Relaxed structures: amorphous Fe57B25P18

A learned potential made each cell by melting and quenching, and DFT then relaxed it at 0 K.

A cell of the glass, with its volume free (B24Fe56P18), relaxed in r2SCAN:
98
Lattice="10.0512 0 0 0 10.0512 0 0 0 10.0512" pbc="T T T"
Fe 3.756 8.886 0.069
B 8.825 0.249 0.238
Fe 9.62 2.286 0.219
Fe 1.299 8.412 0.194
B 3.443 0.9 0.298
Fe 1.195 4.788 0.265
B 1.61 1.076 0.652
Fe 7.111 6.154 0.943
Fe 7.849 8.678 1.049
Fe 7.536 3.359 1.058
Fe 9.724 6.547 1.108
P 5.668 7.977 1.143
Fe 5.015 1.999 1.293
Fe 2.778 6.552 1.302
P 9.489 4.307 1.571
P 5.709 4.533 1.602
Fe 0.117 0.247 1.84
Fe 3.478 4.048 1.848
Fe 7.761 1.021 1.999
B 2.386 8.613 2.041
B 9.668 8.308 2.093
Fe 2.877 0.58 2.156
Fe 1.359 2.773 2.179
B 1.088 7.448 2.246
Fe 4.329 8.816 2.649
Fe 4.928 6.308 2.71
P 8.285 6.866 2.742
P 6.399 9.586 2.732
Fe 1.032 5.295 2.947
Fe 9.161 2.666 3.147
P 6.814 2.629 3.268
Fe 7.346 4.848 3.265
B 3.181 5.367 3.4
Fe 8.316 8.947 3.508
P 3.528 2.007 3.616
Fe 2.597 7.274 3.639
B 9.343 0.637 3.749
Fe 4.947 3.82 3.794
Fe 0.777 8.874 3.826
Fe 1.269 1.199 4.198
B 4.401 7.74 4.337
Fe 2.564 3.779 4.435
Fe 7.461 1.063 4.724
B 0.772 6.85 4.659
Fe 3.357 9.77 4.737
P 0.496 3.181 4.795
Fe 5.873 8.999 4.848
B 2.01 5.731 5.028
Fe 8.701 6.234 4.962
P 6.349 5.291 5.215
Fe 4.118 5.896 5.184
Fe 8.072 3.437 5.31
P 7.924 8.267 5.525
Fe 9.37 9.89 5.638
B 1.283 9.583 5.701
P 5.456 0.909 5.777
B 0.228 8.061 5.762
B 4.679 7.735 6.066
Fe 2.596 7.838 6.081
Fe 3.377 1.893 6.154
B 3.503 4.117 6.291
B 8.569 1.506 6.41
Fe 1.464 3.843 6.643
Fe 6.435 7.09 6.639
Fe 0.932 1.362 6.709
P 9.27 4.884 6.732
Fe 0.734 6.348 6.719
B 2.616 5.584 6.759
B 2.492 9.848 6.844
Fe 7.18 9.712 7.092
Fe 4.473 9.431 7.173
P 5.013 3.338 7.266
Fe 7.024 4.469 7.267
Fe 6.799 1.978 7.424
Fe 4.59 5.599 7.599
Fe 9.122 2.994 7.678
Fe 0.642 8.784 7.784
B 2.436 2.431 7.898
Fe 9.155 0.661 8.215
B 2.755 8.662 8.199
B 4.258 7.672 8.253
B 5.762 0.198 8.473
Fe 2.239 0.52 8.743
Fe 4.44 1.628 8.707
P 0.914 3.448 8.689
P 6.766 6.103 8.697
Fe 2.488 6.653 8.674
P 8.429 8.747 8.939
P 0.258 6.591 8.954
Fe 6.199 8.321 9.007
B 7.66 3.045 9.06
Fe 8.651 4.902 9.42
Fe 5.48 3.651 9.516
B 0.445 0.257 9.742
P 3.332 4.835 9.732
Fe 6.954 1.173 9.762
Fe 4.855 6.395 9.869
Fe 2.607 2.714 9.978

A cell of the glass, with its volume free (B26Fe58P18), relaxed in r2SCAN:
102
Lattice="10.1881 0 0 0 10.1881 0 0 0 10.1881" pbc="T T T"
Fe 2.206 9.498 0
Fe 4.566 3.85 0.195
Fe 5.487 7.993 0.238
B 4.088 6.106 0.271
Fe 9.893 10.066 0.514
B 3.446 0.769 0.581
B 9.813 2.094 0.571
B 2.398 3.475 0.64
Fe 5.342 1.435 0.739
B 4.346 9.579 0.822
Fe 0.367 3.971 1.047
B 1.444 7.838 1.04
Fe 7.847 1.27 1.101
Fe 1.66 1.592 1.261
B 3.573 2.381 1.354
Fe 6.706 3.45 1.545
Fe 2.677 5.354 1.456
Fe 5.585 5.695 1.559
Fe 3.514 7.815 1.648
B 8.777 3.132 1.72
Fe 9.544 7.601 1.651
P 6.945 7.447 1.872
Fe 8.343 5.237 2.052
Fe 5.905 9.663 2.339
Fe 1.229 9.472 2.428
P 9.012 9.701 2.461
Fe 3.697 0.524 2.614
B 6.162 1.599 2.615
Fe 9.856 1.674 2.726
P 0.748 5.301 2.703
Fe 4.783 3.211 2.892
Fe 2.256 3.362 3.009
Fe 1.696 7.252 3.125
B 6.528 4.706 3.169
P 3.863 5.813 3.246
B 3.075 8.828 3.373
P 1.738 1.165 3.562
B 10.071 8.262 3.585
Fe 7.579 0.587 3.712
Fe 7.375 2.961 3.716
Fe 7.727 8.318 3.771
Fe 9.765 3.872 3.977
Fe 9.58 6.377 4.032
Fe 5.991 6.453 3.96
B 7.875 5.179 4.19
B 4.433 9.429 4.177
B 6.119 9.629 4.456
Fe 9.887 9.982 4.611
P 8.956 1.934 4.831
Fe 3.721 7.469 4.815
Fe 1.915 5.404 4.881
P 5.362 2.652 5.002
Fe 2.229 9.662 4.986
Fe 4.309 4.701 5.063
B 6.156 8.095 5.239
B 9.437 8.081 5.202
Fe 0.9 2.09 5.314
B 8.904 5.115 5.584
Fe 6.778 4.406 5.822
Fe 7.77 6.863 5.799
P 1.808 7.64 6.063
Fe 7.693 9.421 6.11
Fe 7.201 1.729 6.245
P 0.495 4.175 6.166
Fe 4.759 9.326 6.244
P 2.801 1.042 6.427
Fe 5.43 6.763 6.521
Fe 10.166 6.405 6.598
P 9.412 0.745 6.676
Fe 2.635 3.393 6.832
Fe 0.11 8.926 6.935
Fe 4.796 1.67 6.997
P 4.475 4.85 7.218
B 6.167 0.224 7.312
P 8.198 3.327 7.578
Fe 1.034 1.606 7.722
Fe 2.44 9.326 7.699
Fe 7.778 5.6 7.866
P 8.592 7.785 7.921
P 4.308 8.031 8.129
B 4.17 3.258 8.238
Fe 6.137 3.745 8.239
Fe 6.538 8.533 8.18
Fe 0.065 4.128 8.355
P 1.103 6.102 8.458
B 0.63 9.88 8.743
Fe 4.678 0.013 8.941
Fe 9.005 1.466 8.879
Fe 5.296 6.065 8.902
B 5.213 2.093 8.98
Fe 2.729 4.669 9.072
Fe 3.011 2.009 9.258
Fe 0.223 7.937 9.434
Fe 2.717 7.211 9.543
B 0.878 1.124 9.649
B 1.126 2.868 9.636
B 6.527 2.742 9.901
Fe 8.328 3.762 9.898
B 6.525 4.733 9.995
Fe 7.678 6.684 10.028
P 9.661 5.694 10.144
P 6.691 9.898 10.073

A cell of the glass, with its volume free (B24Fe56P18), relaxed in r2SCAN:
98
Lattice="10.0046 0 0 0 10.0046 0 0 0 10.0046" pbc="T T T"
B 4.386 6.469 0.14
P 3.291 2.249 0.187
P 6.468 8.645 0.158
Fe 2.271 0.21 0.418
Fe 4.173 8.63 0.425
Fe 8.299 9.784 0.601
Fe 1.173 2.604 0.722
P 3.335 4.887 0.704
P 0.167 0.777 0.977
B 9.106 7.663 1.003
Fe 5.474 4.874 1.121
P 9.438 3.945 1.163
Fe 7.69 6.081 1.223
B 2.186 8.231 1.178
P 7.222 1.675 1.326
B 0.87 7.034 1.338
B 5.636 7.135 1.359
Fe 5.153 2.401 1.506
Fe 1.35 5.02 1.68
P 3.77 0.733 1.986
Fe 3.596 6.834 2.045
Fe 5.855 9.818 2.127
Fe 0.376 8.877 2.259
Fe 7.582 3.704 2.389
B 9.49 6.846 2.531
Fe 7.652 8.129 2.6
Fe 8.562 0.69 2.939
Fe 1.561 0.874 2.869
P 1.749 3.04 2.954
B 5.254 7.941 2.993
Fe 3.306 4.714 3.093
Fe 5.903 5.951 3.181
Fe 3.258 8.945 3.188
P 5.372 3.716 3.29
Fe 1.516 6.943 3.469
Fe 6.692 1.874 3.704
Fe 0.419 4.583 3.863
Fe 8.344 5.774 3.921
B 0.057 0.031 4.031
Fe 3.777 2.04 3.965
B 6.825 9.794 3.951
B 8.495 2.978 4.075
B 1.442 9.058 4.182
B 5.078 9.182 4.284
Fe 9.422 7.885 4.548
Fe 0.226 2.041 4.685
Fe 4.059 7.137 4.718
Fe 6.71 7.879 4.816
P 2.384 5.452 5.039
Fe 4.564 4.589 5.301
P 6.504 5.642 5.304
Fe 8.396 0.034 5.37
P 5.878 2.757 5.544
P 9.242 3.989 5.647
B 0.526 9.593 5.595
Fe 5.925 0.461 5.832
P 2.155 1.71 5.775
Fe 1.856 7.907 5.835
Fe 3.446 9.814 5.787
B 5.127 8.523 5.979
Fe 7.918 2.309 6.128
Fe 0.314 6.016 6.053
Fe 1.407 3.734 6.549
Fe 4.058 2.443 6.63
Fe 7.949 6.504 6.723
B 3.778 7.893 6.848
Fe 5.307 6.558 6.916
P 7.143 8.509 6.888
Fe 0.089 1.178 7.175
Fe 2.794 6.08 7.197
Fe 9.789 8.547 7.185
Fe 6.6 4.462 7.405
P 4.305 4.517 7.561
B 4.731 0.966 7.764
Fe 9.126 4.272 7.796
Fe 7.668 0.363 7.884
B 1.146 7.157 7.888
B 9.544 6.413 7.993
Fe 5.222 8.974 8.009
Fe 2.497 1.411 8.144
B 1.008 5.371 8.145
P 7.432 2.545 8.299
Fe 2.564 8.691 8.26
B 1.046 -0.001 8.522
P 0.603 2.892 8.632
B 4.127 7.177 8.572
B 8.027 5.701 8.726
B 9.351 9.896 8.812
Fe 5.023 2.889 8.921
Fe 2.538 4.027 8.858
Fe 8.26 7.827 9.005
B 3.877 0.19 9.072
Fe 6.193 6.477 9.174
Fe 5.953 0.796 9.602
Fe 2.292 6.621 9.692
Fe 0.531 8.453 9.754
Fe 7.494 4.038 9.921
Fe 9.769 5.831 9.94

A cell of the glass, with its volume free (B26Fe58P18), relaxed in r2SCAN:
102
Lattice="10.1557 0 0 0 10.1557 0 0 0 10.1557" pbc="T T T"
P 6.957 3.827 0.048
Fe 9.071 3.787 0.021
B 8.495 0.56 0.108
P 2.569 3.953 0.057
Fe 6.038 1.69 0.221
Fe 3.318 1.72 0.337
Fe 1.494 7.102 0.307
Fe 3.728 5.937 0.42
P 7.973 7.562 0.645
P 1.108 0.858 0.894
Fe 9.776 8.949 0.885
Fe 5.645 7.632 1.216
Fe 7.17 9.73 1.246
Fe 1.087 3.027 1.312
B 2.807 0.036 1.505
Fe 3.331 8.282 1.469
P 9.974 4.845 1.647
Fe 7.755 5.536 1.625
Fe 8.275 2.08 1.682
B 4.673 2.216 1.832
P 5.424 5.566 1.948
Fe 4.822 0.113 2.005
Fe 6.129 3.513 2.029
B 6.329 1.475 2.227
Fe 3.561 4.058 2.213
P 2.582 6.369 2.332
Fe 0.382 6.93 2.565
Fe 2.848 1.634 2.824
Fe 1.056 9.806 2.872
Fe 8.786 8.617 3.033
P 6.173 8.726 3.055
B 3.203 9.707 3.162
P 9.387 0.937 3.287
P 1.742 3.499 3.431
Fe 9.663 3.31 3.459
P 7.489 3.372 3.688
P 8.026 6.525 3.669
Fe 4.761 7.071 3.706
Fe 7.207 0.393 3.774
Fe 5.13 2.047 3.929
Fe 6.412 5.218 3.888
B 4.474 4.808 4.023
Fe 2.57 7.99 3.964
P 0.268 5.313 4.248
B 0.546 8.366 4.195
Fe 2.543 5.541 4.419
Fe 0.952 1.675 4.618
Fe 4.875 9.693 4.678
P 3.264 0.998 4.922
Fe 9.424 7.209 5.114
Fe 6.906 7.906 5.076
Fe 3.425 3.363 5.184
Fe 9.305 9.731 5.159
B 6.336 1.236 5.377
Fe 8.452 1.997 5.405
Fe 8.543 4.721 5.363
B 1.273 7.356 5.466
Fe 6.241 3.436 5.635
Fe 1.721 9.556 5.61
Fe 4.856 5.633 5.81
P 4.718 7.869 5.92
B 0.191 3.186 6.223
Fe 0.684 5.515 6.459
B 8.3 8.354 6.571
Fe 4.759 1.534 6.737
Fe 2.251 1.721 6.727
B 3.074 4.913 6.67
Fe 2.783 7.021 6.748
B 1.771 3.751 6.774
Fe 6.694 9.848 6.758
Fe 0.06 1.146 6.874
B 6.898 1.944 6.917
B 4.645 3.881 6.873
P 6.708 5.173 7.124
Fe 0.252 8.461 7.148
Fe 3.585 9.408 7.196
B 8.825 9.919 7.23
Fe 8.664 6.403 7.313
Fe 8.541 3.543 7.41
Fe 6.415 7.481 7.615
B 1.659 0.055 7.72
Fe 3.309 3.194 8.21
B 6.108 1.128 8.331
Fe 6.038 3.289 8.275
Fe 4.641 5.558 8.307
B 3.113 0.966 8.447
Fe 8.157 1.306 8.369
B 0.516 6.785 8.422
Fe 0.619 2.932 8.483
Fe 2.088 5.398 8.533
P 9.835 5.105 8.75
Fe 8.347 8.672 8.787
B 4.614 1.802 8.904
P 3.248 7.602 8.937
Fe 0.054 0.172 9.053
B 0.373 8.279 9.23
B 6.921 0.002 9.394
B 5.11 7.397 9.383
Fe 4.772 9.744 9.42
B 6.476 8.399 9.629
Fe 2.246 9.546 9.646
B 9.655 1.907 10.153
